Relaxed structures from a DFT study of CoCp(CO) adsorbed on Co(0001)

They can include metastable forms and reference structures, such as a clean host or a free molecule. Learned potentials proposed many of the starting structures, and made any amorphous part.

A slab (C6Co65H5O, net moment 103.8 μB), relaxed in rev-vdW-DF2 with the first 32 atoms held:
77
Lattice="9.913 0 0 -4.9565 8.5849 0 0 0 22.5" pbc="T T F"
Co 0 1.431 6
Co 2.478 1.431 6
Co 4.957 1.431 6
Co 7.435 1.431 6
Co -1.239 3.577 6
Co 1.239 3.577 6
Co 3.717 3.577 6
Co 6.196 3.577 6
Co -2.478 5.723 6
Co 0 5.723 6
Co 2.478 5.723 6
Co 4.957 5.723 6
Co -3.717 7.87 6
Co -1.239 7.87 6
Co 1.239 7.87 6
Co 3.717 7.87 6
Co 1.239 0.715 8.001
Co 3.717 0.715 8.001
Co 6.196 0.715 8.001
Co 8.674 0.715 8.001
Co 0 2.862 8.001
Co 2.478 2.862 8.001
Co 4.957 2.862 8.001
Co 7.435 2.862 8.001
Co -1.239 5.008 8.001
Co 1.239 5.008 8.001
Co 3.717 5.008 8.001
Co 6.196 5.008 8.001
Co -2.478 7.154 8.001
Co 0 7.154 8.001
Co 2.478 7.154 8.001
Co 4.957 7.154 8.001
Co 0 1.43 10.032
Co 2.481 1.442 10.039
Co 4.969 1.424 10.037
Co 7.431 1.422 10.035
Co -1.234 3.576 10.03
Co 1.249 3.561 10.004
Co 6.199 3.575 10.033
Co -2.484 5.724 10.027
Co 2.492 5.734 10.032
Co 4.961 5.72 10.021
Co -0.022 5.762 9.988
Co -3.712 7.878 10.03
Co -1.222 7.869 10.049
Co 3.718 3.575 10.053
Co 1.251 7.839 10.1
Co 3.705 7.849 10.061
Co 3.687 0.715 11.942
Co 1.133 4.989 11.853
Co 1.248 0.729 11.974
Co 6.192 0.716 12.001
Co 8.711 0.718 11.95
Co 0.008 2.86 11.986
Co 4.984 2.855 11.991
Co 7.453 2.861 11.962
Co -1.252 5.002 11.962
Co 3.807 5.005 12.032
Co 6.225 5.009 11.96
Co 4.988 7.148 11.964
Co -2.481 7.157 11.963
Co 2.475 2.859 12.092
Co -0.005 7.128 12.107
Co 2.542 7.141 12.173
C 3.621 3.514 13.49
Co 2.219 4.836 13.732
C 1.263 8.143 13.821
H 5.964 0.657 13.883
C 0.295 7.134 14.234
C 2.586 7.692 14.226
H 3.41 8.383 14.419
O 4.24 3.148 14.476
H -0.74 7.367 14.492
C 1.035 6.094 14.941
C 2.422 6.452 14.962
H 0.549 5.385 15.615
H 3.18 6.056 15.643

A slab (C6Co65H5O, net moment 103.8 μB), relaxed in rev-vdW-DF2 with the first 32 atoms held:
77
Lattice="9.913 0 0 -4.9565 8.5849 0 0 0 22.5" pbc="T T F"
Co 0 1.431 6
Co 2.478 1.431 6
Co 4.957 1.431 6
Co 7.435 1.431 6
Co -1.239 3.577 6
Co 1.239 3.577 6
Co 3.717 3.577 6
Co 6.196 3.577 6
Co -2.478 5.723 6
Co 0 5.723 6
Co 2.478 5.723 6
Co 4.957 5.723 6
Co -3.717 7.87 6
Co -1.239 7.87 6
Co 1.239 7.87 6
Co 3.717 7.87 6
Co 1.239 0.715 8.001
Co 3.717 0.715 8.001
Co 6.196 0.715 8.001
Co 8.674 0.715 8.001
Co 0 2.862 8.001
Co 2.478 2.862 8.001
Co 4.957 2.862 8.001
Co 7.435 2.862 8.001
Co -1.239 5.008 8.001
Co 1.239 5.008 8.001
Co 3.717 5.008 8.001
Co 6.196 5.008 8.001
Co -2.478 7.154 8.001
Co 0 7.154 8.001
Co 2.478 7.154 8.001
Co 4.957 7.154 8.001
Co 0.003 1.422 10.044
Co 2.487 1.423 10.044
Co 4.97 1.42 10.048
Co -1.216 3.569 10.014
Co 3.72 3.564 10.049
Co 6.184 3.57 10.009
Co -2.473 5.717 10.027
Co 0.011 5.722 10.03
Co 2.483 5.723 10.041
Co 4.959 5.718 10.029
Co -3.711 7.865 10.032
Co -1.231 7.867 10.035
Co 3.712 7.863 10.049
Co 7.441 1.429 10.062
Co 1.244 3.564 10.052
Co 1.257 7.872 10.061
Co 7.438 2.946 11.941
Co 1.248 0.708 11.979
Co 3.73 0.711 11.983
Co 8.715 0.709 12.039
Co -0.02 2.842 12.014
Co 2.48 2.847 11.99
Co 4.973 2.855 11.999
Co -1.23 5.017 11.955
Co 1.23 4.984 11.969
Co 3.735 4.987 11.97
Co 6.196 5.014 11.958
Co 2.479 7.096 12.033
Co 4.99 7.145 11.962
Co -2.472 7.152 11.975
Co -0.02 7.153 11.966
Co 6.191 0.734 12.073
C 7.462 0.042 13.506
Co 7.568 1.792 13.937
O 2.474 7.517 14.07
H -2.107 4.627 14.611
C 7.732 3.618 15.01
H -0.032 2.976 15.165
H 5.513 3.332 15.217
C -1.085 2.751 15.318
C 6.519 2.939 15.348
C 8.292 1.543 15.859
C 6.866 1.659 15.878
H 8.864 0.669 16.162
H 6.168 0.891 16.201

A slab (C6Co65H5O, net moment 104.3 μB), relaxed in rev-vdW-DF2 with the first 32 atoms held:
77
Lattice="9.913 0 0 -4.9565 8.5849 0 0 0 22.5" pbc="T T F"
Co 0 1.431 6
Co 2.478 1.431 6
Co 4.957 1.431 6
Co 7.435 1.431 6
Co -1.239 3.577 6
Co 1.239 3.577 6
Co 3.717 3.577 6
Co 6.196 3.577 6
Co -2.478 5.723 6
Co 0 5.723 6
Co 2.478 5.723 6
Co 4.957 5.723 6
Co -3.717 7.87 6
Co -1.239 7.87 6
Co 1.239 7.87 6
Co 3.717 7.87 6
Co 1.239 0.715 8.001
Co 3.717 0.715 8.001
Co 6.196 0.715 8.001
Co 8.674 0.715 8.001
Co 0 2.862 8.001
Co 2.478 2.862 8.001
Co 4.957 2.862 8.001
Co 7.435 2.862 8.001
Co -1.239 5.008 8.001
Co 1.239 5.008 8.001
Co 3.717 5.008 8.001
Co 6.196 5.008 8.001
Co -2.478 7.154 8.001
Co 0 7.154 8.001
Co 2.478 7.154 8.001
Co 4.957 7.154 8.001
Co 0.002 1.446 10.042
Co 2.475 1.434 10.043
Co 4.96 1.421 10.026
Co 7.44 1.423 10.033
Co 3.702 3.54 10.001
Co -1.225 3.571 10.038
Co 6.2 3.574 10.028
Co -2.471 5.718 10.033
Co 4.966 5.73 10.015
Co -3.73 7.855 10.041
Co -1.246 7.858 10.029
Co 1.227 7.87 10.002
Co 3.728 7.868 10.043
Co 1.264 3.592 10.096
Co 0.028 5.709 10.062
Co 2.47 5.718 10.052
Co 1.244 0.674 11.935
Co 3.804 4.921 11.893
Co 3.724 0.692 11.956
Co 6.181 0.734 11.956
Co 8.674 0.744 12.001
Co 4.982 2.845 11.959
Co 0.002 2.886 12.014
Co 7.436 2.868 11.961
Co -1.252 5.032 11.954
Co 6.212 5.01 11.979
Co -2.493 7.146 11.978
Co -0.007 7.166 11.96
Co 2.428 7.257 11.976
Co 2.509 2.819 12.083
Co 4.938 7.128 12.111
Co 1.27 5.04 12.167
C 3.761 7.794 13.483
Co 3.147 5.966 13.719
C 1.07 3.456 13.825
H 0.054 2.967 13.909
C 2.253 2.685 14.215
H 2.271 1.597 14.303
C 1.233 4.8 14.408
O 3.76 8.436 14.521
H 0.387 5.445 14.646
C 3.093 3.523 14.991
C 2.464 4.783 15.181
H 4.03 3.213 15.45
H 2.706 5.48 15.992

A slab (C6Co65H5O, net moment 103.6 μB), relaxed in rev-vdW-DF2 with the first 32 atoms held:
77
Lattice="9.913 0 0 -4.9565 8.5849 0 0 0 22.5" pbc="T T F"
Co 0 1.431 6
Co 2.478 1.431 6
Co 4.957 1.431 6
Co 7.435 1.431 6
Co -1.239 3.577 6
Co 1.239 3.577 6
Co 3.717 3.577 6
Co 6.196 3.577 6
Co -2.478 5.723 6
Co 0 5.723 6
Co 2.478 5.723 6
Co 4.957 5.723 6
Co -3.717 7.87 6
Co -1.239 7.87 6
Co 1.239 7.87 6
Co 3.717 7.87 6
Co 1.239 0.715 8.001
Co 3.717 0.715 8.001
Co 6.196 0.715 8.001
Co 8.674 0.715 8.001
Co 0 2.862 8.001
Co 2.478 2.862 8.001
Co 4.957 2.862 8.001
Co 7.435 2.862 8.001
Co -1.239 5.008 8.001
Co 1.239 5.008 8.001
Co 3.717 5.008 8.001
Co 6.196 5.008 8.001
Co -2.478 7.154 8.001
Co 0 7.154 8.001
Co 2.478 7.154 8.001
Co 4.957 7.154 8.001
Co 0.008 1.428 10.045
Co 2.484 1.425 10.031
Co 4.97 1.429 10.031
Co 7.45 1.425 10.04
Co 1.244 3.572 10.037
Co 3.724 3.584 10.041
Co 6.207 3.571 10.023
Co -2.475 5.722 10.038
Co -0.001 5.716 10.045
Co 2.49 5.714 10.045
Co -3.717 7.859 10.034
Co -1.214 7.872 9.997
Co 1.256 7.865 10.035
Co -1.232 3.581 10.054
Co 4.956 5.72 10.067
Co 3.737 7.858 10.052
Co -2.429 7.211 11.938
Co 1.24 0.71 11.991
Co 3.729 0.719 11.956
Co 6.209 0.714 11.98
Co 8.689 0.706 11.987
Co 2.468 2.841 11.966
Co 4.969 2.833 11.957
Co 7.445 2.846 11.98
Co -0.004 2.862 11.986
Co -1.27 5.024 12.039
Co 1.211 5.001 11.968
Co 3.67 4.981 12.037
Co 6.205 4.955 12.014
Co 0.014 7.158 11.961
Co 2.473 7.165 11.97
Co 4.998 7.16 12.085
C 5.069 5.711 13.49
Co -3.219 6.391 13.937
O 4.08 5.196 14.052
H -0.748 7.762 14.644
H -0.899 5.083 15.013
C -1.606 7.219 15.033
C -1.684 5.802 15.234
H 1.85 0.265 15.396
C -2.845 7.795 15.448
C -2.967 5.508 15.791
C -3.683 6.739 15.921
H 6.565 4.519 16.032
H 5.209 6.846 16.278

A slab (C6Co65H5O, net moment 103.7 μB), relaxed in rev-vdW-DF2 with the first 32 atoms held:
77
Lattice="9.913 0 0 -4.9565 8.5849 0 0 0 22.5" pbc="T T F"
Co 0 1.431 6
Co 2.478 1.431 6
Co 4.957 1.431 6
Co 7.435 1.431 6
Co -1.239 3.577 6
Co 1.239 3.577 6
Co 3.717 3.577 6
Co 6.196 3.577 6
Co -2.478 5.723 6
Co 0 5.723 6
Co 2.478 5.723 6
Co 4.957 5.723 6
Co -3.717 7.87 6
Co -1.239 7.87 6
Co 1.239 7.87 6
Co 3.717 7.87 6
Co 1.239 0.715 8.001
Co 3.717 0.715 8.001
Co 6.196 0.715 8.001
Co 8.674 0.715 8.001
Co 0 2.862 8.001
Co 2.478 2.862 8.001
Co 4.957 2.862 8.001
Co 7.435 2.862 8.001
Co -1.239 5.008 8.001
Co 1.239 5.008 8.001
Co 3.717 5.008 8.001
Co 6.196 5.008 8.001
Co -2.478 7.154 8.001
Co 0 7.154 8.001
Co 2.478 7.154 8.001
Co 4.957 7.154 8.001
Co 2.486 1.43 10.027
Co 4.949 1.426 10.044
Co -0.013 1.452 10.044
Co 1.232 3.564 10.048
Co 3.727 3.573 10.019
Co 6.208 3.568 10.042
Co -2.473 5.724 10.034
Co 0.01 5.725 10.027
Co 2.488 5.721 10.029
Co 4.961 5.714 10.036
Co -3.709 7.849 9.992
Co -1.236 7.882 10.05
Co 1.249 7.866 10.02
Co 3.731 7.889 10.042
Co 7.451 1.425 10.055
Co -1.23 3.568 10.064
Co 1.211 0.641 11.909
Co 6.201 0.697 11.944
Co 2.487 2.891 11.982
Co 4.959 2.875 11.969
Co 7.429 2.853 12.014
Co 1.257 5.029 11.967
Co 3.719 5.004 11.972
Co 6.198 5.011 11.974
Co -1.238 5.051 11.952
Co 0.014 7.146 11.964
Co 4.958 7.125 11.963
Co -2.481 7.15 11.979
Co 2.49 7.154 11.96
Co 3.77 0.703 12.106
Co 8.716 0.693 12.092
Co 0.015 2.935 12.098
Co 2.136 1.423 13.769
C -1.318 2.338 13.792
C 3.945 0.668 13.887
H 7.531 2.692 13.913
C 8.964 0.969 14.165
C -0.228 3.224 14.175
H -0.386 4.279 14.41
H 8.223 0.243 14.511
C 0.356 1.051 14.828
C 0.77 2.423 14.875
O 4.445 0.502 14.952
H 0.708 0.259 15.494
H 1.468 2.862 15.598

A slab (C6Co65H5O, net moment 103.2 μB), relaxed in rev-vdW-DF2 with the first 32 atoms held:
77
Lattice="9.913 0 0 -4.9565 8.5849 0 0 0 22.5" pbc="T T F"
Co 0 1.431 6
Co 2.478 1.431 6
Co 4.957 1.431 6
Co 7.435 1.431 6
Co -1.239 3.577 6
Co 1.239 3.577 6
Co 3.717 3.577 6
Co 6.196 3.577 6
Co -2.478 5.723 6
Co 0 5.723 6
Co 2.478 5.723 6
Co 4.957 5.723 6
Co -3.717 7.87 6
Co -1.239 7.87 6
Co 1.239 7.87 6
Co 3.717 7.87 6
Co 1.239 0.715 8.001
Co 3.717 0.715 8.001
Co 6.196 0.715 8.001
Co 8.674 0.715 8.001
Co 0 2.862 8.001
Co 2.478 2.862 8.001
Co 4.957 2.862 8.001
Co 7.435 2.862 8.001
Co -1.239 5.008 8.001
Co 1.239 5.008 8.001
Co 3.717 5.008 8.001
Co 6.196 5.008 8.001
Co -2.478 7.154 8.001
Co 0 7.154 8.001
Co 2.478 7.154 8.001
Co 4.957 7.154 8.001
Co 2.464 1.423 10.043
Co 4.97 1.43 10.028
Co 7.448 1.428 10.036
Co -1.242 3.563 10.039
Co 1.214 3.56 10.019
Co 3.715 3.568 10.03
Co -2.49 5.713 10.027
Co 0 5.713 10.023
Co 2.478 5.712 10.025
Co 4.957 5.724 10.04
Co -1.238 7.838 9.989
Co 1.239 7.87 10.016
Co 3.726 7.874 10.033
Co 0.011 1.427 10.081
Co 6.194 3.561 10.053
Co -3.714 7.891 10.066
Co 3.749 0.62 11.92
Co 2.467 7.144 11.943
Co 6.19 0.695 12.019
Co 8.64 0.683 12.008
Co 2.454 2.93 11.964
Co 7.435 2.879 11.997
Co -1.245 5.032 11.95
Co 1.246 5.017 11.958
Co 3.72 5.013 11.971
Co 6.183 4.995 11.973
Co -2.459 7.127 11.961
Co 0.013 7.127 11.953
Co 4.976 7.15 11.982
Co -0.009 2.903 12.056
Co 4.933 2.864 12.06
Co 1.285 0.703 12.177
C 5.04 1.41 13.339
Co 3.018 1.638 13.802
C -1.196 2.155 13.926
C 0.208 0.277 14.034
C 8.727 0.701 14.006
C 1.066 1.473 14.148
C 0.158 2.649 14.064
H 7.836 2.749 14.215
H -4.45 7.895 14.447
H 7.916 0.13 14.463
H 0.395 3.599 14.546
O 4.859 1.431 14.581
H 1.799 1.449 15.059
